Relaxed structures: Pm-3m SrMg(100) on Pnma MoO3(100)

4 cells of SrMg(100) on 5 of MoO3(100), with [001] along [02-1]; the film is strained by +4.4% and −1.4% in the plane and −1.6% along its normal. The learned potential PET-MAD placed the film on the substrate, for up to three pairs of terminations. DFT then relaxed up to 6 Å on each side of the interface, with the rest of the substrate held and the rest of the film rigid, and the same atoms of each slab alone.

The interface (12 Mg, 30 Mo, 90 O and 12 Sr atoms), relaxed in r2SCAN+rVV10:
144
Lattice="-7.3737 3.9015 0 -3.6869 -7.8029 0 0 0 44.8" pbc="T T F"
O -10.141 -3.789 7.07
O -6.455 -3.789 7.07
O -2.768 -3.789 7.07
O -6.455 0.112 7.07
O -2.768 0.112 7.07
Mo -10.141 -3.619 8.726
Mo -6.454 -3.619 8.726
Mo -2.768 -3.619 8.726
Mo -6.454 0.282 8.726
Mo -2.768 0.282 8.726
O -6.456 -5.787 8.943
O -2.769 -5.787 8.943
O -6.456 -1.886 8.943
O -2.769 -1.886 8.943
O -6.456 2.015 8.943
O -8.299 -3.917 9.267
O -4.612 -3.917 9.267
O -8.299 -0.015 9.267
O -4.612 -0.015 9.267
O -0.925 -0.015 9.267
O -10.143 -3.9 11.104
O -6.456 -3.9 11.104
O -2.77 -3.9 11.104
O -6.456 0.001 11.104
O -2.77 0.001 11.104
O -4.614 -5.923 11.404
O -8.301 -2.022 11.404
O -4.614 -2.022 11.404
O -8.3 1.88 11.404
O -4.614 1.88 11.404
Mo -8.297 -4.194 11.632
Mo -4.61 -4.194 11.632
Mo -8.297 -0.292 11.632
Mo -4.61 -0.292 11.632
Mo -0.923 -0.292 11.632
O -8.296 -4.035 13.297
O -4.609 -4.035 13.297
O -8.296 -0.134 13.297
O -4.609 -0.134 13.297
O -0.922 -0.134 13.297
O -6.452 -5.986 13.892
O -10.139 -2.085 13.892
O -6.452 -2.085 13.892
O -2.765 -2.085 13.892
O -6.452 1.817 13.892
Mo -6.452 -6.152 15.558
Mo -10.139 -2.25 15.558
Mo -6.452 -2.25 15.558
Mo -2.765 -2.25 15.558
Mo -6.452 1.651 15.558
O -10.139 -3.984 15.78
O -6.452 -3.984 15.78
O -2.765 -3.984 15.78
O -6.452 -0.082 15.78
O -2.765 -0.082 15.78
O -4.609 -5.853 16.088
O -8.296 -1.951 16.088
O -4.609 -1.951 16.088
O -0.922 -1.951 16.088
O -4.609 1.95 16.088
O -6.452 -5.852 17.909
O -2.765 -5.852 17.909
O -6.452 -1.95 17.909
O -2.765 -1.95 17.909
O -6.452 1.951 17.909
O -8.296 -3.819 18.217
O -4.609 -3.819 18.217
O -8.296 0.082 18.217
O -4.609 0.082 18.217
O -0.922 0.082 18.217
Mo -4.609 -5.553 18.439
Mo -8.296 -1.651 18.439
Mo -4.609 -1.651 18.439
Mo -0.922 -1.651 18.439
Mo -4.609 2.25 18.439
O -4.609 -5.718 20.105
O -8.296 -1.817 20.105
O -4.609 -1.817 20.105
O -0.922 -1.817 20.105
O -4.609 2.085 20.105
O -10.139 -3.767 20.7
O -6.452 -3.767 20.7
O -2.765 -3.767 20.7
O -6.452 0.134 20.7
O -2.765 0.134 20.7
Mo -10.136 -3.765 22.356
Mo -6.451 -3.772 22.355
Mo -2.779 -3.767 22.355
Mo -6.443 0.131 22.352
Mo -2.762 0.133 22.353
O -6.457 -5.716 22.61
O -2.769 -5.717 22.615
O -6.451 -1.81 22.617
O -2.766 -1.818 22.615
O -6.454 2.083 22.617
O -8.294 -3.771 23.107
O -4.616 -3.774 23.087
O -8.291 0.125 23.096
O -4.601 0.141 23.091
O -0.922 0.152 23.106
O -2.773 -3.771 25.049
O -10.129 -3.768 25.116
O -6.45 -3.757 25.116
Mo -8.3 0.137 25.114
O -6.461 0.142 25.119
O -4.591 -5.713 25.236
Mo -8.284 -3.821 25.166
Mo -4.622 -3.794 25.204
O -4.623 -1.81 25.189
O -0.927 -1.813 25.216
Mo -4.599 0.147 25.151
O -2.762 0.129 25.161
Mo -0.93 0.186 25.158
O -4.604 2.063 25.202
O -8.307 -1.807 25.276
Sr -2.801 -1.753 26.939
Sr -6.418 2.085 26.912
Sr -2.8 -5.689 27.036
Sr -6.458 -1.902 26.985
O -4.469 -3.647 27.119
O -8.321 -3.767 27.248
O -4.776 -0.025 27.235
O -0.751 0.061 27.219
O -8.367 0.195 27.248
Mg -7.701 -4.507 28.949
Mg -1.011 0.275 29.095
Mg -4.763 0.129 29.156
Mg -8.299 0.465 29.182
Sr -4.455 -3.776 31.054
Sr -8.174 -1.921 31.576
Sr -6.405 2.133 31.571
Sr -2.735 0.153 31.82
Mg -3.614 -6.703 33.506
Mg -7.3 -4.752 33.506
Mg -1.77 -2.801 33.506
Mg -5.457 -0.851 33.506
Sr -4.534 -3.778 35.574
Sr -8.221 -1.828 35.574
Sr -2.691 0.123 35.574
Sr -6.378 2.074 35.574
Mg -3.611 -6.708 37.535
Mg -7.298 -4.757 37.535
Mg -1.768 -2.806 37.535
Mg -5.455 -0.856 37.535

The strained slab of Pm-3m SrMg(100) alone (12 Mg and 12 Sr atoms), relaxed in r2SCAN+rVV10:
24
Lattice="-7.3737 3.9015 0 -3.6869 -7.8029 0 0 0 24" pbc="T T F"
Sr -4.538 -3.886 6.92
Sr -8.217 -1.93 6.924
Sr -2.695 0.017 6.927
Sr -6.369 1.97 6.926
Mg -3.609 -6.808 8.978
Mg -7.292 -4.851 8.985
Mg -1.772 -2.903 8.974
Mg -5.455 -0.964 8.982
Sr -4.529 -3.883 11.01
Sr -8.222 -1.932 11.009
Sr -2.692 0.02 11.01
Sr -6.381 1.966 11.005
Mg -3.613 -6.81 13.05
Mg -7.3 -4.86 13.05
Mg -1.769 -2.909 13.05
Mg -5.456 -0.958 13.05
Sr -4.534 -3.886 15.119
Sr -8.22 -1.935 15.119
Sr -2.69 0.016 15.119
Sr -6.377 1.966 15.119
Mg -3.611 -6.815 17.079
Mg -7.297 -4.864 17.079
Mg -1.767 -2.914 17.079
Mg -5.454 -0.963 17.079

The interface (12 Mg, 30 Mo, 90 O and 12 Sr atoms), relaxed in r2SCAN+rVV10:
144
Lattice="-7.3737 3.9015 0 -3.6869 -7.8029 0 0 0 43.2" pbc="T T F"
O -10.141 -3.789 6.605
O -6.455 -3.789 6.605
O -2.768 -3.789 6.605
O -6.455 0.112 6.605
O -2.768 0.112 6.605
Mo -10.141 -3.619 8.262
Mo -6.454 -3.619 8.262
Mo -2.768 -3.619 8.262
Mo -6.454 0.282 8.262
Mo -2.768 0.282 8.262
O -6.456 -5.787 8.478
O -2.769 -5.787 8.478
O -6.456 -1.886 8.478
O -2.769 -1.886 8.478
O -6.456 2.015 8.478
O -8.299 -3.917 8.803
O -4.612 -3.917 8.803
O -8.299 -0.015 8.803
O -4.612 -0.015 8.803
O -0.925 -0.015 8.803
O -10.143 -3.9 10.639
O -6.456 -3.9 10.639
O -2.77 -3.9 10.639
O -6.456 0.001 10.639
O -2.77 0.001 10.639
O -4.614 -5.923 10.939
O -8.301 -2.022 10.939
O -4.614 -2.022 10.939
O -8.3 1.88 10.939
O -4.614 1.88 10.939
Mo -8.297 -4.194 11.167
Mo -4.61 -4.194 11.167
Mo -8.297 -0.292 11.167
Mo -4.61 -0.292 11.167
Mo -0.923 -0.292 11.167
O -8.296 -4.035 12.832
O -4.609 -4.035 12.832
O -8.296 -0.134 12.832
O -4.609 -0.134 12.832
O -0.922 -0.134 12.832
O -6.452 -5.986 13.427
O -10.139 -2.085 13.427
O -6.452 -2.085 13.427
O -2.765 -2.085 13.427
O -6.452 1.817 13.427
Mo -6.452 -6.152 15.093
Mo -10.139 -2.25 15.093
Mo -6.452 -2.25 15.093
Mo -2.765 -2.25 15.093
Mo -6.452 1.651 15.093
O -10.139 -3.984 15.315
O -6.452 -3.984 15.315
O -2.765 -3.984 15.315
O -6.452 -0.082 15.315
O -2.765 -0.082 15.315
O -4.609 -5.853 15.623
O -8.296 -1.951 15.623
O -4.609 -1.951 15.623
O -0.922 -1.951 15.623
O -4.609 1.95 15.623
O -6.452 -5.852 17.444
O -2.765 -5.852 17.444
O -6.452 -1.95 17.444
O -2.765 -1.95 17.444
O -6.452 1.951 17.444
O -8.296 -3.819 17.752
O -4.609 -3.819 17.752
O -8.296 0.082 17.752
O -4.609 0.082 17.752
O -0.922 0.082 17.752
Mo -4.609 -5.553 17.974
Mo -8.296 -1.651 17.974
Mo -4.609 -1.651 17.974
Mo -0.922 -1.651 17.974
Mo -4.609 2.25 17.974
O -4.609 -5.718 19.64
O -8.296 -1.817 19.64
O -4.609 -1.817 19.64
O -0.922 -1.817 19.64
O -4.609 2.085 19.64
O -10.139 -3.767 20.235
O -6.452 -3.767 20.235
O -2.765 -3.767 20.235
O -6.452 0.134 20.235
O -2.765 0.134 20.235
Mo -10.11 -3.694 21.898
Mo -6.41 -3.652 21.899
Mo -2.774 -3.726 21.902
Mo -6.482 0.208 21.888
Mo -2.742 0.169 21.888
O -6.438 -5.796 22.139
O -2.777 -5.714 22.141
O -6.446 -1.802 22.148
O -2.777 -1.839 22.149
O -6.387 2.05 22.146
O -8.213 -3.718 22.582
O -4.621 0.017 22.633
O -0.905 0.063 22.56
O -8.299 0.154 22.616
O -4.638 -3.724 22.691
O -10.064 -3.83 24.263
O -2.825 -3.786 24.464
O -2.744 -0.051 24.508
O -4.441 2.036 24.497
O -4.75 -5.752 24.555
Mo -8.112 -3.787 24.589
Mo -4.658 -0.05 24.601
O -6.513 0.254 24.633
Mo -0.903 0.167 24.652
Mo -4.753 -3.891 24.753
O -8.183 -1.875 24.753
Mo -8.367 0.064 24.762
O -4.771 -1.847 25.07
O -8.175 2.109 25.085
Mg -6.188 2.173 25.534
Mg -6.627 -6.146 25.834
O -6.518 -4.065 25.806
O -9.051 -3.899 26.523
O -1.464 0.455 26.602
O -4.118 -4.035 26.727
O -8.374 -0.047 26.747
O -4.792 0.918 26.725
Mg -8.632 -1.998 26.75
Sr -2.598 -1.912 26.76
Mg -5.698 -3.155 27.369
Sr -4.182 -6.017 28.193
Sr -6.468 -0.039 28.212
Sr -8.302 -4.906 28.476
Mg -5.523 -3.189 30.352
Mg -8.919 -1.612 30.477
Mg -3.366 0.197 30.485
Mg -7.465 2.532 30.548
Sr -4.488 -6.352 32.468
Sr -8.175 -4.402 32.468
Sr -2.645 -2.451 32.468
Sr -6.332 -0.5 32.468
Mg -5.412 -3.43 34.507
Mg -9.099 -1.48 34.507
Mg -3.569 0.471 34.507
Mg -7.255 2.422 34.507
Sr -4.491 -6.356 36.561
Sr -8.178 -4.405 36.561
Sr -2.648 -2.455 36.561
Sr -6.335 -0.504 36.561

The strained slab of Pm-3m SrMg(100) alone (12 Mg and 12 Sr atoms), relaxed in r2SCAN+rVV10:
24
Lattice="-7.3737 3.9015 0 -3.6869 -7.8029 0 0 0 24" pbc="T T F"
Mg -5.903 -3.886 6.974
Mg -8.783 -2.405 6.952
Mg -3.661 0.965 6.959
Mg -6.542 2.445 6.966
Sr -2.536 -2.67 8.583
Sr -4.378 -6.572 8.942
Sr -6.226 -0.719 8.892
Sr -8.071 -4.62 9.366
Mg -5.145 -3.576 10.936
Mg -9.033 -1.524 10.944
Mg -3.416 0.089 10.94
Mg -7.307 2.138 10.94
Sr -4.383 -6.569 13.011
Sr -8.069 -4.618 13.011
Sr -2.539 -2.667 13.011
Sr -6.226 -0.716 13.011
Mg -5.306 -3.647 15.049
Mg -8.993 -1.696 15.049
Mg -3.463 0.255 15.049
Mg -7.15 2.205 15.049
Sr -4.386 -6.573 17.104
Sr -8.072 -4.622 17.104
Sr -2.542 -2.671 17.104
Sr -6.229 -0.72 17.104
